Relaxed surfaces of Re25Mg4 (I-43m)

Miller indices refer to the conventional cell with roughly a = 9.6 Å. A slab's termination, or an adsorbate's site, needn't be the most stable one. Unless it was free, the lattice is the bulk crystal's, which may come from another functional.

A (310) slab (16 Mg and 100 Re atoms), relaxed in r2SCAN with the first 52 atoms held:
116
Lattice="9.5994 0 0 -4.7997 15.1779 0 0 0 28.4738" pbc="T T F"
Re 5.691 0.018 11.543
Re 1.361 10.713 11.491
Re -1.361 11.397 11.719
Re 6.87 4.944 11.943
Re 3.909 1.708 12.107
Re 6.161 9.447 12.124
Re 4.439 4.349 12.24
Mg -1.713 14.095 12.248
Mg 1.713 3.904 12.462
Re 2.729 6.635 12.506
Re 0.891 12.87 12.706
Re -4.439 14.317 12.693
Re 3.438 9.219 12.809
Re 3.438 12.03 12.985
Re 5.16 6.932 13.101
Re 0.891 8.379 13.088
Mg 6.513 2.167 13.331
Re 2.729 14.614 13.287
Mg -1.713 7.155 13.546
Re -0.361 1.722 13.554
Re -0.891 4.363 13.687
Re -3.438 11.802 13.669
Re 2.07 1.127 13.851
Re -1.361 9.852 14.074
Re 0.891 6.053 14.25
Re 1.361 10.536 14.302
Re 4.8 0 14.415
Re 3.909 2.871 14.432
Re -0.891 12.307 14.397
Re 6.161 4.642 14.527
Re 5.691 9.125 14.579
Re 3.438 5.326 14.755
Re -2.729 14.051 14.978
Re 3.909 10.815 15.143
Re 1.361 3.376 15.16
Mg 3.087 8.023 15.283
Re 4.439 13.456 15.276
Re 7.529 0.564 15.542
Mg 1.713 13.011 15.498
Re 5.691 6.799 15.742
Re 0.361 8.246 15.728
Re 8.238 3.148 15.844
Re -1.361 5.959 16.021
Re 0.361 0.861 16.137
Re 5.691 2.308 16.123
Re -2.07 8.543 16.323
Mg -3.087 11.274 16.367
Mg 3.087 1.083 16.582
Re -0.361 10.829 16.589
Re 1.361 5.731 16.705
Re -0.891 13.469 16.722
Re 2.07 10.234 16.887
Mg -3.087 14.367 7.227
Re 3.836 1.379 7.74
Re -0.191 14.061 7.759
Re 2.223 13.339 7.951
Re 5.755 3.069 8.32
Re 3.954 15.1 8.515
Re 1.378 1.623 8.68
Re 4.942 12.381 8.787
Re 6.158 0.5 8.931
Re 8.263 2.351 8.88
Re 2.111 11.12 9.013
Mg -1.607 5.208 9.115
Mg 6.422 9.77 9.268
Re -2.113 12.613 9.334
Re -0.31 10.558 9.5
Re 3.457 0.134 9.772
Re 3.439 3.014 9.772
Re 0.841 3.862 9.757
Re 5.146 5.127 9.853
Mg 1.569 8.18 9.934
Re 0.386 13.026 9.991
Re -3.822 14.46 10.088
Re 2.693 5.558 10.321
Re 6.127 2.689 10.648
Re 3.862 10.328 10.576
Mg 3.059 13.272 10.626
Re 4.407 7.762 10.666
Re 6.831 7.156 10.835
Re 8.185 0.776 11.017
Re 5.701 12.011 11.233
Re 1.393 1.479 11.257
Re -0.926 8.86 11.327
Re -0.912 3.248 11.368
Re 0.022 6.067 11.495
Re 3.442 3.837 17.127
Re 0.913 15.112 17.212
Re 6.177 4.446 17.364
Re 3.927 6.286 17.351
Re 4.824 9.163 17.359
Re 3.907 11.959 17.436
Re 0.863 3.227 17.604
Re -3.443 13.735 17.566
Re 2.108 8.022 17.936
Re 3.403 14.465 17.85
Re -0.942 4.924 18.128
Re -0.365 7.459 18.128
Re 1.356 12.54 18.173
Re -2.08 9.651 18.506
Re 5.056 2.004 18.594
Mg 7.886 2.118 18.574
Mg 6.386 7.023 18.68
Re 0.951 0.727 18.803
Re 0.375 10.02 18.976
Re -1.374 12.218 19.021
Re -1.314 15.043 19.024
Re 5.647 11.386 19.075
Re 2.662 2.485 19.214
Mg 3.235 9.904 19.736
Re 1.332 14.902 19.731
Re 3.496 12.754 19.946
Re -3.363 13.705 20.148
Re 3.872 15.064 20.314
Re 1.07 12.034 20.466
Re -0.795 13.709 20.93

A (210) slab (20 Mg and 125 Re atoms), relaxed in r2SCAN:
145
Lattice="9.5994 0 0 0 21.4649 0 0 0 25.5361" pbc="T T F"
Re 2.613 9.463 7.496
Re 1.422 20.275 7.484
Mg 6.452 4.303 7.641
Re 3.495 18.219 7.697
Mg 6.657 0.092 7.918
Re 6.027 18.731 7.936
Re 9.352 3.974 8.119
Mg 7.94 16.367 8.057
Re 0.918 17.754 8.138
Re 2.178 3.278 8.198
Re 3.882 20.654 8.153
Re 8.646 6.455 8.354
Mg 7.81 9.396 8.363
Re 3.452 11.725 8.41
Re 8.523 19.262 8.439
Re 4.883 9.1 8.472
Re 0.814 10.694 8.614
Re 3.462 14.267 8.792
Re 0.978 15.239 8.765
Re 2.056 0.904 8.878
Re 4.794 2.069 8.858
Re 5.278 16.465 8.937
Re 3.942 4.958 8.977
Re 0.89 8.077 9.063
Re 9.233 0.189 9.22
Re 6.199 6.758 9.168
Re 6.028 14.06 9.409
Re 7.526 2.36 9.49
Re 1.352 5.452 9.496
Re 3.37 7.36 9.513
Re 2.806 16.688 9.565
Re 8.197 11.941 9.704
Re 5.687 11.214 9.789
Re 1.339 12.725 9.835
Mg 1.757 19.504 9.99
Re 4.442 18.983 10.15
Re 0.367 2.694 10.246
Re 8.21 5 10.243
Re 8.708 14.371 10.157
Re 6.89 18.345 10.271
Re 3.98 0.115 10.535
Re 5.742 4.151 10.455
Mg 3.057 10 10.485
Re 9.554 17.254 10.55
Mg 3.045 2.899 10.835
Re 8.255 7.809 10.814
Re 5.727 8.724 10.756
Re 3.905 12.797 10.786
Re 0.332 10.069 10.98
Re 8.708 19.972 11.037
Re 6.909 15.972 11.092
Re 5.812 1.684 11.319
Re 1.424 0.294 11.44
Re 4.463 15.338 11.381
Re 1.362 7.521 11.454
Mg 1.691 14.892 11.494
Re 3.425 5.51 11.558
Re 7.494 10.327 11.577
Re 8.276 0.911 11.719
Re 6.196 20.448 11.793
Re 6.166 6.178 11.893
Re 2.737 17.549 11.923
Re 0.878 4.747 11.983
Mg 6.503 13.058 11.99
Re 9.225 12.576 12.16
Re 3.894 7.907 12.263
Re 2.055 11.939 12.373
Re 5.197 17.748 12.509
Re 3.483 20.081 12.505
Mg 7.909 3.517 12.562
Re 8.708 15.145 12.725
Re 0.884 19.185 12.655
Re 8.708 6.32 12.811
Re 4.82 10.732 12.768
Re 0.884 2.28 12.881
Re 3.483 1.384 13.031
Re 5.197 3.716 13.027
Mg 7.909 17.948 12.974
Re 2.055 9.526 13.163
Re 3.894 13.558 13.273
Re 9.225 8.889 13.376
Mg 6.503 8.406 13.547
Re 2.737 3.916 13.613
Re 6.166 15.287 13.643
Re 0.878 16.718 13.553
Re 6.196 1.017 13.743
Re 8.276 20.554 13.817
Mg 1.691 6.573 14.043
Re 7.494 11.138 13.959
Re 3.425 15.955 13.978
Re 1.362 13.944 14.082
Re 1.424 21.171 14.096
Re 4.463 6.127 14.155
Re 5.812 19.781 14.217
Re 6.909 5.493 14.444
Re 8.708 1.493 14.499
Re 0.332 11.396 14.556
Re 8.255 13.656 14.723
Mg 3.045 18.566 14.701
Re 3.905 8.667 14.75
Re 5.727 12.741 14.78
Re 9.554 4.211 14.986
Re 3.98 21.35 15.001
Mg 3.057 11.465 15.051
Re 5.742 17.314 15.081
Re 6.89 3.12 15.265
Re 8.21 16.465 15.293
Re 0.367 18.771 15.29
Re 4.442 2.481 15.386
Re 8.708 7.094 15.379
Mg 1.757 1.961 15.546
Re 1.339 8.739 15.701
Re 5.687 10.251 15.747
Re 8.197 9.523 15.832
Re 2.806 4.777 15.972
Re 3.37 14.104 16.023
Re 1.352 16.013 16.04
Re 7.526 19.105 16.046
Re 6.028 7.405 16.127
Re 9.233 21.276 16.316
Re 6.199 14.707 16.368
Re 0.89 13.388 16.473
Re 5.278 5 16.599
Re 3.942 16.506 16.559
Re 3.462 7.197 16.744
Re 4.794 19.396 16.678
Re 2.056 20.561 16.658
Re 0.978 6.225 16.771
Re 0.814 10.771 16.922
Re 8.523 2.203 17.097
Re 3.452 9.74 17.126
Re 4.883 12.365 17.064
Mg 7.81 12.069 17.173
Re 8.646 15.01 17.182
Re 2.178 18.187 17.338
Re 3.882 0.811 17.384
Re 0.918 3.711 17.398
Re 9.352 17.491 17.417
Mg 7.94 5.098 17.479
Re 6.027 2.734 17.601
Mg 6.657 21.373 17.618
Re 3.495 3.246 17.839
Mg 6.452 17.162 17.895
Re 2.613 12.001 18.04
Re 1.422 1.19 18.053

A (332) slab (20 Mg and 125 Re atoms), relaxed in r2SCAN with the first 56 atoms held:
145
Lattice="13.5756 0 0 0 15.9188 0 0 0 24.6015" pbc="T T F"
Re 2.56 4.255 10.406
Re 11.015 4.255 10.406
Mg 2.423 1.345 10.471
Mg 11.153 1.345 10.471
Re 2.686 12.312 10.543
Re 10.889 12.312 10.543
Re 5.488 7.521 10.553
Re 8.088 7.521 10.553
Re 2.686 6.932 10.699
Re 10.889 6.932 10.699
Re 0 13.324 10.743
Re 4.228 14.723 10.711
Re 9.348 14.723 10.711
Re 6.788 5.304 10.945
Re 5.488 12.574 11.091
Re 8.088 12.574 11.091
Re 0 2.894 11.202
Re 0 15.807 11.178
Re 4.863 3.221 11.356
Re 8.713 3.221 11.356
Re 0 7.73 11.353
Re 2.176 9.613 11.399
Re 11.399 9.613 11.399
Mg 6.788 9.818 11.787
Mg 6.788 14.988 12.077
Re 2.176 14.557 12.166
Re 11.399 14.557 12.166
Re 1.26 5.363 12.366
Re 12.315 5.363 12.366
Mg 4.365 5.686 12.518
Mg 9.21 5.686 12.518
Re 4.228 8.596 12.452
Re 9.348 8.596 12.452
Re 4.101 0.735 12.59
Re 9.474 0.735 12.59
Re 1.3 11.863 12.599
Re 12.276 11.863 12.599
Re 4.101 11.274 12.746
Re 9.474 11.274 12.746
Re 6.788 1.747 12.789
Re 2.56 3.146 12.758
Re 11.015 3.146 12.758
Re 0 9.646 12.991
Re 1.3 0.997 13.138
Re 12.276 0.997 13.138
Re 6.788 4.23 13.224
Re 6.788 7.236 13.248
Re 1.925 7.562 13.402
Re 11.65 7.562 13.402
Re 6.788 12.072 13.4
Re 4.612 13.954 13.445
Re 8.964 13.954 13.445
Mg 0 14.16 13.834
Mg 0 3.411 14.124
Re 4.612 2.98 14.212
Re 8.964 2.98 14.212
Re 0 15.027 7.41
Re 2.016 0.855 7.608
Re 11.56 0.855 7.608
Mg 6.788 1.038 7.596
Re 4.897 10.109 7.642
Re 8.678 10.109 7.642
Mg 6.788 6.393 7.989
Mg 4.317 13.033 8.186
Mg 9.259 13.033 8.186
Re 2.541 5.928 8.275
Re 11.035 5.928 8.275
Re 4.046 7.928 8.438
Re 9.53 7.928 8.438
Re 1.227 12.603 8.352
Re 12.348 12.603 8.352
Re 1.274 3.222 8.52
Re 12.301 3.222 8.52
Re 4.28 15.909 8.468
Re 9.295 15.909 8.468
Re 4.336 2.745 8.695
Re 9.24 2.745 8.695
Re 2.516 10.402 8.687
Re 11.06 10.402 8.687
Re 6.788 9.063 8.777
Re 0 1.05 8.985
Re 1.281 8.185 9.046
Re 12.295 8.185 9.046
Re 6.788 11.685 9.041
Re 6.788 3.376 9.225
Re 6.788 14.373 9.305
Re 1.923 14.763 9.296
Re 11.653 14.763 9.296
Re 4.654 5.242 9.396
Re 8.921 5.242 9.396
Mg 0 5.536 9.599
Mg 0 10.602 9.987
Re 4.561 10.312 10.117
Re 9.014 10.312 10.117
Re 5.536 1.061 10.296
Re 8.04 1.061 10.296
Re 5.524 9.699 14.39
Re 8.051 9.699 14.39
Re 2.591 12.966 14.471
Re 10.985 12.966 14.471
Re 5.488 0.318 14.595
Re 8.088 0.318 14.595
Re 2.657 5.133 14.609
Re 10.919 5.133 14.609
Mg 2.426 10.028 14.566
Mg 11.15 10.028 14.566
Re 0 6.115 14.818
Re 4.224 7.482 14.884
Re 9.352 7.482 14.884
Re 2.678 15.678 14.922
Re 10.897 15.678 14.922
Re 6.788 14.031 14.953
Re 5.496 5.344 15.159
Re 8.08 5.344 15.159
Re 0 8.6 15.278
Re 0 0.469 15.482
Re 2.115 2.348 15.506
Re 11.461 2.348 15.506
Re 0 11.659 15.647
Re 4.889 11.954 15.572
Re 8.687 11.954 15.572
Re 2.088 7.399 16.208
Re 11.488 7.399 16.208
Re 1.251 14.002 16.345
Re 12.325 14.002 16.345
Mg 6.788 2.876 16.443
Mg 6.788 7.628 16.4
Re 4.384 1.278 16.476
Re 9.192 1.278 16.476
Re 3.885 3.819 16.552
Re 9.69 3.819 16.552
Re 1.372 4.886 16.632
Re 12.203 4.886 16.632
Re 4.33 9.552 16.601
Re 9.246 9.552 16.601
Re 6.788 10.382 16.7
Re 2.551 11.781 16.711
Re 11.024 11.781 16.711
Re 0 2.506 16.821
Re 6.788 15.794 16.934
Mg 4.195 14.357 17.049
Mg 9.38 14.357 17.049
Re 6.788 12.957 17.077
Re 1.276 9.724 17.157
Re 12.299 9.724 17.157
